Relaxed structures from a DFT study of an O vacancy near the interface of amorphous HfO2 on monolayer MoS2

They can include metastable forms and reference structures, such as a clean host or a free molecule. Learned potentials proposed many of the starting structures, and made any amorphous part.

A periodic cell (H8Hf46Mo16O95S32, charge +2), relaxed in r2SCAN+rVV10:
197
Lattice="12.6898 0 0 0 10.9897 0 0 0 19.6023" pbc="T T T"
S 1.281 1.409 1.532
S 4.433 1.418 1.537
S 7.611 1.414 1.508
S 10.805 1.424 1.544
S 9.223 4.145 1.528
S 12.393 4.145 1.525
S 6.023 4.153 1.525
S 1.289 6.9 1.511
S 7.614 6.907 1.506
S 10.803 6.891 1.49
S 2.877 9.667 1.522
S 6.024 9.669 1.548
S 9.21 9.68 1.516
S 12.402 9.662 1.487
S 2.856 4.151 1.558
S 4.426 6.92 1.551
Mo 10.813 8.732 3.034
Mo 2.857 0.496 3.099
Mo 6.03 0.505 3.09
Mo 9.197 0.506 3.073
Mo 12.384 0.481 3.078
Mo 1.274 3.234 3.106
Mo 4.449 3.242 3.101
Mo 7.62 3.246 3.069
Mo 10.805 3.253 3.1
Mo 2.861 5.988 3.096
Mo 6.035 5.993 3.075
Mo 9.206 5.993 3.057
Mo 12.389 5.989 3.064
Mo 1.287 8.734 3.059
Mo 4.448 8.746 3.099
Mo 7.617 8.737 3.064
S 1.251 1.387 4.638
S 7.614 1.423 4.638
S 10.775 1.4 4.64
S 6.048 4.169 4.634
S 9.201 4.175 4.634
S 12.385 4.183 4.647
S 1.278 6.91 4.634
S 4.457 6.906 4.647
S 7.627 6.912 4.618
S 10.788 6.91 4.596
S 2.853 9.646 4.648
S 9.221 9.629 4.581
S 12.391 9.623 4.598
S 4.447 1.409 4.658
S 2.871 4.159 4.667
S 6.047 9.656 4.651
H 8.891 10.167 6.709
H 11.362 7.405 6.878
O 2.387 1.962 7.133
H 8.99 3.389 7.071
O 12.021 2.585 7.287
O 11.857 10.68 7.277
H 6.307 5.489 7.385
O 12.186 7.521 7.372
O 9.078 10.838 7.377
Hf 10.675 1.214 7.503
O 6.673 6.367 7.582
O 1.632 4.768 7.688
O 5.362 3.921 7.794
O 3.654 6.643 7.796
O 4.299 9.877 7.847
O 8.98 2.855 7.887
O 1.88 9.828 7.993
Hf 1.014 2.832 8.238
Hf 3.085 0.582 8.35
O 5.136 1.176 8.347
Hf 3.658 4.741 8.336
O 11.145 5.005 8.251
Hf 12.634 9.318 8.399
O 7.536 9.052 8.502
Hf 0.171 5.884 8.553
Hf 6.585 2.648 8.719
Hf 3.234 8.316 8.661
Hf 5.957 10.286 8.889
O 1.299 7.541 9.085
O 7.456 0.774 9.316
O 1.022 1.152 9.316
O 9.155 6.504 9.308
Hf 7.225 7.111 9.254
O 10.422 0.779 9.431
O 2.97 3.089 9.444
O 10.682 8.905 9.419
Hf 9.081 10.122 9.422
O 7.601 4.421 9.526
Hf 9.699 4.47 9.456
O 5.307 8.15 9.604
O 0.721 4.189 10.067
O 3.794 5.339 10.342
O 3.148 0.144 10.354
O 12.165 6.523 10.416
O 0.418 9.679 10.363
O 5.946 2.746 10.627
O 11.095 3.25 10.562
O 3.039 8.261 10.764
O 5.783 10.628 10.836
Hf 10.19 7.403 10.91
O 8.419 8.555 10.859
O 8.54 2.672 11.09
O 6.495 6.163 11.084
Hf 1.126 0.451 11.177
Hf 2.472 3.917 11.21
Hf 0.845 7.903 11.198
Hf 10.311 1.595 11.319
O 10.154 5.381 11.301
Hf 4.618 7.01 11.257
O 8.829 10.977 11.332
Hf 7.042 1.131 11.505
Hf 7.176 4.204 11.54
Hf 12.084 4.733 11.722
Hf 4.036 10.208 11.92
O 1.403 5.508 12.003
O 1.735 2.218 12.112
O 11.632 8.258 12.11
O 12.006 0.735 12.166
O 5.262 8.599 12.489
O 2.069 10.224 12.509
Hf 8.242 9.319 12.779
O 9.264 7.409 13.003
O 1.51 7.869 13.046
O 4.597 0.645 13.087
O 6.747 2.637 13.093
O 8.401 4.668 13.114
O 3.795 6.536 13.077
O 9.811 1.706 13.311
O 7.201 10.976 13.254
O 12.324 3.551 13.356
O 3.053 3.96 13.494
O 9.951 9.832 13.514
O 12.087 6.115 13.58
O 6.043 5.805 14.043
Hf 1.902 6.071 13.966
Hf 11.196 0.351 14.124
Hf 11.046 7.936 14.059
Hf 1.406 2.578 14.152
Hf 5.054 7.687 14.319
Hf 8.57 2.999 14.366
Hf 8.092 6.271 14.433
O 7.171 8.277 14.401
Hf 1.625 9.43 14.396
O 12.275 9.577 14.526
Hf 5.916 0.856 14.556
O 1.769 0.528 14.678
Hf 4.74 4.388 14.676
O 3.607 9.061 14.801
O 1.034 4.536 15.23
Hf 11.613 4.766 15.151
O 10.01 6.139 15.164
O 12.494 1.758 15.324
O 4.829 2.424 15.303
O 1.437 7.488 15.37
O 10.215 3.276 15.501
O 7.771 4.513 15.549
O 3.506 5.789 15.479
O 7.541 1.765 15.597
O 5.712 10.269 15.721
O 10.222 0.533 15.806
O 9.96 8.687 15.865
O 2.327 2.581 16.101
O 5.261 7.737 16.343
O 12.039 6.547 16.354
O 7.879 6.91 16.491
Hf 7.108 8.857 16.632
O 1.68 9.643 16.62
Hf 1.309 0.694 16.714
O 5.316 4.51 16.671
Hf 3.925 9.467 16.842
Hf 11.273 2.076 17.037
O 11.913 4.084 17.121
Hf 10.226 7.096 17.11
O 8.112 10.501 17.142
Hf 4.244 2.359 17.245
Hf 0.862 7.706 17.236
Hf 1.281 3.966 17.267
Hf 10.295 10.171 17.345
O 12.116 0.103 17.383
O 3.353 0.48 17.354
Hf 7.265 5.063 17.402
Hf 3.84 5.982 17.498
Hf 7.785 1.516 17.577
O 1.668 5.902 17.822
O 3.095 7.894 17.812
O 11.653 8.441 17.912
O 5.843 1.512 18.017
O 0.59 2.201 17.992
O 3.276 3.974 18.084
O 9.798 1.239 18.191
O 7.871 3.407 18.171
O 9.226 5.638 18.227
O 8.994 8.492 18.239
O 5.676 9.351 18.154
O 5.711 6.087 18.538
H 5.861 10.188 18.607
H 9.608 4.89 18.704
H 5.871 6.832 19.132
H 8.888 8.356 19.188

A periodic cell (H8Hf46Mo16O95S32, charge +2), relaxed in r2SCAN+rVV10:
197
Lattice="12.6898 0 0 0 10.9897 0 0 0 19.6023" pbc="T T T"
S 1.303 1.443 1.543
S 7.636 1.449 1.526
S 4.458 1.453 1.548
S 6.05 4.185 1.539
S 9.245 4.178 1.548
S 12.414 4.178 1.539
S 1.311 6.933 1.521
S 7.638 6.941 1.519
S 10.824 6.925 1.507
S 2.9 9.701 1.53
S 9.236 9.716 1.528
S 12.422 9.697 1.501
S 10.825 1.458 1.558
S 2.881 4.185 1.565
S 4.458 6.954 1.554
S 6.052 9.708 1.564
Mo 2.88 0.53 3.107
Mo 6.054 0.541 3.105
Mo 9.221 0.54 3.091
Mo 12.405 0.517 3.092
Mo 1.299 3.269 3.115
Mo 4.473 3.277 3.112
Mo 7.644 3.279 3.088
Mo 10.828 3.284 3.117
Mo 2.888 6.023 3.102
Mo 6.059 6.027 3.087
Mo 9.229 6.028 3.075
Mo 12.413 6.022 3.078
Mo 1.31 8.768 3.069
Mo 4.473 8.78 3.106
Mo 7.643 8.772 3.078
Mo 10.836 8.767 3.051
S 1.275 1.423 4.647
S 6.067 4.204 4.649
S 9.225 4.209 4.65
S 1.305 6.944 4.642
S 7.648 6.948 4.633
S 10.813 6.944 4.612
S 9.245 9.665 4.601
S 12.416 9.659 4.614
S 4.467 1.445 4.669
S 10.798 1.432 4.662
S 7.637 1.457 4.656
S 2.895 4.196 4.675
S 12.411 4.214 4.661
S 4.481 6.942 4.654
S 2.877 9.68 4.655
S 6.07 9.691 4.662
H 8.898 10.218 6.748
H 11.414 7.41 6.875
H 9.047 3.391 7.009
O 2.393 1.952 7.161
O 12.034 2.57 7.322
O 11.808 10.675 7.336
O 12.222 7.535 7.395
O 9.034 10.898 7.42
H 6.324 5.401 7.457
Hf 10.653 1.243 7.58
O 1.645 4.75 7.727
O 6.81 6.214 7.675
O 9.039 2.892 7.845
O 3.66 6.62 7.769
O 4.29 9.864 7.81
O 5.392 3.929 7.874
O 1.879 9.816 8
O 11.2 5.018 8.193
Hf 1.018 2.82 8.275
Hf 3.074 0.56 8.363
O 5.13 1.157 8.359
Hf 3.663 4.733 8.364
Hf 12.636 9.328 8.428
O 7.572 9.072 8.469
Hf 0.201 5.891 8.565
Hf 3.247 8.295 8.643
Hf 6.571 2.622 8.804
Hf 5.967 10.273 8.802
O 1.339 7.53 9.114
O 1.021 1.122 9.337
O 9.155 6.502 9.316
Hf 7.252 7.179 9.258
O 7.433 0.795 9.414
Hf 9.748 4.532 9.42
O 10.37 0.798 9.503
O 2.97 3.076 9.472
O 5.314 8.096 9.516
O 10.685 8.911 9.458
Hf 9.085 10.124 9.466
O 7.781 4.079 9.767
O 0.673 4.106 10.112
O 3.764 5.344 10.347
O 3.155 0.134 10.37
O 12.193 6.504 10.423
O 0.446 9.654 10.394
O 10.887 3.22 10.641
O 5.892 2.695 10.714
O 5.769 10.424 10.744
O 3.094 8.295 10.76
O 8.411 8.53 10.884
O 6.513 6.119 10.991
Hf 10.207 7.414 10.954
Hf 1.113 0.438 11.202
Hf 2.472 3.888 11.242
Hf 4.658 7.003 11.229
Hf 0.858 7.873 11.222
O 10.18 5.414 11.285
O 8.773 10.924 11.373
Hf 10.197 1.541 11.457
Hf 6.803 1.012 11.559
Hf 7.093 4.21 11.701
O 8.302 2.469 11.838
Hf 12.063 4.71 11.752
Hf 4.033 10.147 11.897
O 1.401 5.459 12.039
O 11.666 8.239 12.139
O 11.98 0.69 12.158
O 1.753 2.185 12.15
O 5.281 8.559 12.501
O 2.108 10.23 12.544
O 4.924 0.668 12.842
Hf 8.288 9.337 12.834
O 3.803 6.526 12.995
O 9.277 7.42 13.031
O 8.471 4.709 13.11
O 1.535 7.831 13.063
O 7.32 0.075 13.361
O 6.302 3.124 13.378
O 12.341 3.509 13.372
O 9.984 1.661 13.472
O 3.107 3.925 13.511
O 11.977 6.045 13.5
O 10.017 9.805 13.544
O 6.096 5.827 13.968
Hf 2.027 6.028 13.977
Hf 11.076 7.879 14.112
Hf 11.306 0.29 14.186
Hf 1.422 2.575 14.184
Hf 8.581 2.967 14.258
Hf 5.045 7.601 14.334
Hf 8.099 6.275 14.446
O 7.176 8.3 14.441
Hf 1.676 9.389 14.418
Hf 5.916 0.806 14.637
Hf 4.932 4.185 14.581
O 12.329 9.483 14.6
O 1.741 0.508 14.703
O 3.671 9.107 14.795
Hf 11.605 4.738 15.108
O 1.058 4.537 15.224
O 10.001 6.099 15.193
O 4.686 2.246 15.324
O 12.497 1.768 15.361
O 3.683 5.823 15.376
O 1.587 7.45 15.379
O 7.52 1.766 15.545
O 10.168 3.28 15.483
O 7.778 4.485 15.511
O 10.254 0.49 15.831
O 5.717 10.266 15.801
O 9.928 8.659 15.894
O 2.287 2.552 16.153
O 12.047 6.67 16.164
O 5.279 7.722 16.353
O 7.873 6.867 16.507
O 5.351 4.354 16.622
Hf 7.139 8.813 16.649
O 1.707 9.624 16.63
Hf 1.306 0.683 16.756
Hf 3.948 9.452 16.876
Hf 11.252 2.079 17.038
O 11.887 4.132 17.096
Hf 10.239 7.064 17.111
O 8.126 10.481 17.142
Hf 0.877 7.704 17.201
Hf 4.235 2.352 17.281
Hf 1.258 3.964 17.274
O 12.129 0.077 17.41
O 3.34 0.461 17.419
Hf 7.285 4.997 17.366
Hf 3.861 5.97 17.406
Hf 10.3 10.15 17.374
Hf 7.795 1.494 17.538
O 1.648 5.906 17.767
O 3.127 7.862 17.816
O 11.663 8.378 17.932
O 5.866 1.516 18.008
O 0.527 2.216 18.012
O 3.266 4.003 18.056
O 9.801 1.207 18.197
O 7.942 3.369 18.151
O 9.226 5.621 18.235
O 8.987 8.46 18.247
O 5.705 9.283 18.188
O 5.698 6.001 18.486
H 9.603 4.87 18.711
H 5.908 10.086 18.689
H 5.853 6.761 19.064
H 8.859 8.266 19.183

A periodic cell (H8Hf46Mo16O95S32), relaxed in r2SCAN+rVV10:
197
Lattice="12.6898 0 0 0 10.9897 0 0 0 19.6023" pbc="T T T"
S 12.548 9.713 1.38
S 1.349 1.465 1.528
S 4.513 1.482 1.527
S 7.693 1.451 1.484
S 10.888 1.472 1.53
S 2.951 4.214 1.544
S 6.108 4.191 1.52
S 9.317 4.162 1.495
S 12.472 4.198 1.52
S 7.688 6.943 1.493
S 1.362 6.95 1.499
S 4.501 6.979 1.538
S 10.853 6.965 1.505
S 2.969 9.727 1.502
S 6.11 9.736 1.518
S 9.292 9.709 1.489
Mo 12.446 0.449 3.042
Mo 9.273 0.542 3.048
Mo 9.243 5.969 3.046
Mo 12.464 6.043 3.05
Mo 1.365 8.798 3.034
Mo 7.663 8.776 3.039
Mo 11.003 8.883 3.003
Mo 6.107 0.546 3.073
Mo 2.94 0.551 3.076
Mo 1.373 3.315 3.096
Mo 4.528 3.299 3.094
Mo 7.726 3.289 3.056
Mo 10.881 3.303 3.095
Mo 2.937 6.04 3.084
Mo 6.106 6.037 3.061
Mo 4.549 8.814 3.079
S 10.843 7.004 4.541
S 9.305 9.652 4.544
S 1.306 1.43 4.588
S 10.843 1.437 4.637
S 4.524 1.463 4.64
S 7.703 1.46 4.62
S 6.136 4.212 4.621
S 12.465 4.24 4.633
S 1.352 6.97 4.608
S 4.535 6.966 4.63
S 7.699 6.957 4.593
S 2.942 9.704 4.62
S 6.136 9.713 4.642
S 12.531 9.667 4.649
S 2.964 4.225 4.667
S 9.286 4.193 4.652
H 8.868 10.176 6.642
H 11.508 7.42 6.652
H 8.919 3.377 7.039
O 2.37 1.971 7.156
H 6.285 5.509 7.29
O 12.197 7.525 7.336
O 11.83 10.706 7.312
Hf 10.619 1.225 7.423
O 11.966 2.604 7.353
O 9.046 10.802 7.362
O 6.63 6.361 7.592
O 1.595 4.757 7.701
O 5.332 3.897 7.795
O 3.633 6.624 7.807
O 8.915 2.866 7.873
O 4.274 9.86 7.851
O 1.858 9.816 7.998
O 11.105 5.008 8.249
Hf 3.06 0.57 8.341
Hf 0.982 2.821 8.251
Hf 3.627 4.717 8.312
O 5.109 1.163 8.351
Hf 12.61 9.314 8.373
Hf 0.13 5.893 8.511
O 7.503 9.034 8.507
Hf 6.564 2.639 8.703
Hf 3.208 8.301 8.656
Hf 5.932 10.275 8.879
O 1.279 7.52 9.089
O 7.426 0.76 9.306
O 1.01 1.135 9.319
O 9.121 6.49 9.304
Hf 7.192 7.096 9.251
O 10.35 0.799 9.386
Hf 9.665 4.455 9.44
O 10.661 8.896 9.413
Hf 9.06 10.115 9.387
O 2.95 3.082 9.456
O 7.566 4.417 9.529
O 5.277 8.133 9.607
O 0.69 4.159 10.08
O 3.765 5.326 10.335
O 3.13 0.129 10.35
O 12.134 6.508 10.391
O 0.397 9.659 10.353
O 5.924 2.728 10.622
O 11.061 3.243 10.553
O 3.013 8.249 10.761
O 5.762 10.61 10.832
Hf 10.162 7.393 10.894
O 8.392 8.538 10.854
O 8.511 2.657 11.074
O 6.466 6.148 11.091
Hf 1.106 0.43 11.171
Hf 2.44 3.91 11.207
Hf 4.587 6.989 11.25
Hf 0.818 7.881 11.185
Hf 10.281 1.575 11.284
O 10.126 5.371 11.293
O 8.801 10.959 11.315
Hf 7.02 1.114 11.496
Hf 7.148 4.186 11.536
Hf 12.054 4.724 11.704
Hf 4.014 10.191 11.913
O 1.373 5.517 11.989
O 11.976 0.721 12.139
O 1.715 2.197 12.109
O 11.606 8.233 12.099
O 5.235 8.583 12.484
O 2.051 10.212 12.508
Hf 8.211 9.297 12.768
O 9.238 7.391 12.996
O 1.485 7.862 13.04
O 4.58 0.616 13.091
O 6.726 2.612 13.087
O 8.377 4.645 13.107
O 3.762 6.522 13.071
O 9.78 1.693 13.287
O 12.304 3.547 13.339
O 7.178 10.958 13.251
O 3.013 3.953 13.484
O 9.924 9.815 13.494
O 12.075 6.11 13.589
O 6.014 5.783 14.026
Hf 1.862 6.063 13.963
Hf 11.163 0.342 14.105
Hf 1.374 2.566 14.143
Hf 11.015 7.924 14.052
Hf 5.025 7.667 14.314
Hf 8.539 2.973 14.368
Hf 8.065 6.25 14.425
O 7.142 8.251 14.389
Hf 1.598 9.416 14.395
O 12.248 9.569 14.502
Hf 5.898 0.832 14.565
O 1.741 0.513 14.67
Hf 4.705 4.377 14.667
O 3.578 9.04 14.804
O 1.004 4.524 15.227
Hf 11.585 4.753 15.151
O 9.988 6.124 15.155
O 12.46 1.746 15.299
O 4.795 2.405 15.28
O 1.388 7.477 15.368
O 10.191 3.259 15.482
O 7.742 4.495 15.536
O 3.474 5.78 15.47
O 7.515 1.744 15.607
O 5.682 10.244 15.729
O 10.194 0.514 15.782
O 9.938 8.662 15.845
O 2.29 2.568 16.087
O 5.234 7.707 16.327
O 12.011 6.514 16.377
O 7.858 6.883 16.477
O 5.288 4.493 16.644
O 1.652 9.628 16.614
Hf 1.282 0.678 16.705
Hf 7.082 8.821 16.655
Hf 3.904 9.453 16.848
Hf 11.242 2.053 17.026
O 11.882 4.058 17.108
Hf 10.198 7.082 17.113
O 8.087 10.479 17.097
Hf 4.211 2.35 17.23
Hf 0.833 7.692 17.246
O 12.089 0.085 17.346
O 3.327 0.465 17.332
Hf 1.249 3.951 17.265
Hf 10.264 10.156 17.338
Hf 7.251 5.037 17.403
Hf 3.818 5.966 17.498
Hf 7.748 1.477 17.607
O 1.642 5.886 17.807
O 3.061 7.875 17.789
O 11.615 8.44 17.886
O 5.804 1.527 17.994
O 0.555 2.178 17.97
O 7.881 3.376 18.124
O 3.244 3.962 18.058
O 9.778 1.194 18.167
O 9.195 5.623 18.214
O 8.947 8.481 18.218
O 5.649 9.264 18.151
O 5.692 6.034 18.515
H 9.557 4.949 18.808
H 5.835 9.914 18.847
H 8.855 8.393 19.178
H 5.818 6.596 19.293

A periodic cell (H8Hf46Mo16O95S32, charge +2), relaxed in r2SCAN+rVV10:
197
Lattice="12.6898 0 0 0 10.9897 0 0 0 19.6023" pbc="T T T"
S 1.28 1.46 1.531
S 4.435 1.471 1.535
S 7.616 1.467 1.513
S 10.804 1.476 1.548
S 6.03 4.206 1.525
S 9.226 4.197 1.54
S 12.391 4.196 1.53
S 1.29 6.948 1.512
S 10.803 6.941 1.5
S 4.435 6.969 1.546
S 7.618 6.957 1.509
S 2.877 9.716 1.519
S 9.213 9.73 1.516
S 12.399 9.713 1.49
S 2.859 4.204 1.556
S 6.028 9.726 1.555
Mo 10.814 8.784 3.04
Mo 2.858 0.547 3.095
Mo 12.384 0.532 3.08
Mo 6.032 0.561 3.091
Mo 9.2 0.556 3.079
Mo 1.277 3.285 3.105
Mo 4.451 3.294 3.098
Mo 7.622 3.297 3.076
Mo 10.806 3.301 3.109
Mo 2.866 6.04 3.095
Mo 6.037 6.046 3.076
Mo 9.207 6.045 3.067
Mo 12.392 6.038 3.071
Mo 1.288 8.784 3.058
Mo 4.449 8.796 3.096
Mo 7.622 8.789 3.067
S 1.255 1.44 4.636
S 7.615 1.474 4.643
S 6.045 4.22 4.637
S 9.202 4.225 4.64
S 1.283 6.961 4.634
S 4.459 6.959 4.648
S 7.625 6.966 4.624
S 10.791 6.962 4.604
S 2.854 9.698 4.644
S 6.048 9.709 4.649
S 9.222 9.681 4.59
S 12.394 9.675 4.602
S 10.778 1.446 4.652
S 4.446 1.463 4.656
S 2.874 4.21 4.664
S 12.39 4.229 4.653
H 8.866 10.228 6.743
H 11.403 7.404 6.87
H 9.032 3.366 6.968
O 2.401 1.934 7.151
O 12.042 2.563 7.322
O 11.814 10.664 7.33
H 6.289 5.405 7.438
O 12.219 7.527 7.377
O 9.03 10.904 7.412
Hf 10.663 1.231 7.562
O 6.781 6.221 7.635
O 1.653 4.733 7.705
O 9.033 2.892 7.819
O 3.67 6.613 7.798
O 4.288 9.851 7.816
O 5.382 3.929 7.878
O 1.873 9.785 7.989
O 11.182 5.026 8.118
Hf 1.032 2.804 8.273
Hf 3.062 0.535 8.354
O 5.115 1.158 8.378
Hf 3.655 4.722 8.388
Hf 12.628 9.304 8.426
Hf 0.191 5.865 8.534
O 7.553 9.091 8.454
Hf 3.234 8.284 8.664
Hf 6.556 2.625 8.815
Hf 5.951 10.282 8.823
O 1.333 7.488 9.11
O 9.141 6.521 9.249
Hf 7.242 7.184 9.213
O 1.035 1.087 9.316
Hf 9.728 4.54 9.343
O 7.431 0.811 9.418
O 10.664 8.912 9.437
O 10.375 0.786 9.486
O 2.952 3.074 9.483
O 5.311 8.115 9.536
Hf 9.071 10.131 9.457
O 7.78 4.074 9.753
O 0.631 4.123 10.07
O 3.168 0.082 10.36
O 3.758 5.335 10.377
O 12.122 6.499 10.373
O 0.446 9.604 10.386
O 10.865 3.223 10.583
O 5.911 2.727 10.743
O 3.086 8.254 10.779
O 5.788 10.454 10.768
O 6.535 6.109 10.929
Hf 10.18 7.411 10.922
O 8.407 8.544 10.877
Hf 1.125 0.388 11.179
O 10.085 5.4 11.224
Hf 4.682 6.99 11.22
Hf 0.837 7.802 11.226
Hf 2.412 3.914 11.253
Hf 10.224 1.535 11.423
O 8.776 10.939 11.373
Hf 6.809 1.042 11.579
Hf 7.143 4.233 11.699
Hf 11.989 4.718 11.696
O 8.346 2.486 11.831
Hf 4.052 10.133 11.908
O 1.332 5.55 11.977
O 11.985 0.66 12.132
O 1.72 2.141 12.09
O 11.641 8.23 12.108
O 5.344 8.569 12.464
O 2.119 10.176 12.53
Hf 8.307 9.366 12.829
O 4.915 0.668 12.862
O 3.779 6.633 13.002
O 9.253 7.427 13.036
O 1.389 7.779 13.118
O 8.509 4.684 13.178
O 12.341 3.506 13.303
O 7.344 0.119 13.387
O 10.018 1.642 13.447
O 6.405 3.044 13.395
O 2.909 3.976 13.374
O 11.772 5.984 13.4
O 10.041 9.81 13.537
O 6.14 5.893 13.764
Hf 2.102 5.963 13.939
Hf 1.426 2.603 14.115
Hf 11.097 7.872 14.091
Hf 11.369 0.282 14.171
Hf 8.589 2.873 14.192
Hf 5.064 7.642 14.29
Hf 8.111 6.31 14.433
O 7.19 8.337 14.449
Hf 1.697 9.353 14.393
Hf 5.904 0.83 14.643
O 12.345 9.462 14.606
O 1.639 0.495 14.653
O 3.723 9.194 14.723
Hf 5.401 4.238 14.846
Hf 11.576 4.714 15.03
O 1.023 4.551 15.191
O 12.455 1.838 15.334
O 9.95 6.031 15.251
O 4.735 2.327 15.36
O 3.848 5.657 15.371
O 1.82 7.397 15.392
O 10.09 3.303 15.469
O 7.431 4.503 15.48
O 7.518 1.778 15.576
O 10.254 0.491 15.79
O 5.733 10.306 15.84
O 12.071 6.782 15.95
O 9.913 8.643 15.878
O 2.272 2.539 16.116
O 5.272 7.744 16.298
O 7.852 6.856 16.499
Hf 7.156 8.826 16.628
O 1.732 9.616 16.587
Hf 1.294 0.69 16.706
O 5.385 4.306 16.899
Hf 3.959 9.445 16.852
Hf 11.224 2.102 17.003
O 11.843 4.192 17.057
Hf 10.29 7.063 17.087
Hf 0.916 7.699 17.133
O 8.134 10.489 17.141
Hf 1.224 3.964 17.221
Hf 4.208 2.354 17.306
Hf 10.296 10.166 17.335
O 12.133 0.066 17.354
O 3.33 0.454 17.39
Hf 3.846 5.946 17.407
Hf 7.297 5.057 17.462
Hf 7.778 1.499 17.563
O 1.63 5.904 17.73
O 3.151 7.856 17.821
O 11.722 8.319 17.901
O 5.855 1.548 18.043
O 0.477 2.231 17.962
O 8.022 3.39 18.097
O 3.195 3.992 18.058
O 9.808 1.188 18.175
O 9.031 8.457 18.218
O 5.727 9.21 18.184
O 9.251 5.672 18.271
O 5.699 6.125 18.496
H 9.65 4.909 18.707
H 5.93 9.951 18.773
H 5.818 6.992 18.914
H 8.912 8.264 19.155
